Relaxed crystal structures

KMoO2 (R-3m), relaxed in HSE06:
{"group": "R-3m", "cell": {"a": 3.206, "c": 18.054}, "sites": [["K", "3a", 0, 0, 0], ["Mo", "3b", 0, 0, 0.5], ["O", "6c", 0, 0, 0.2269]]}
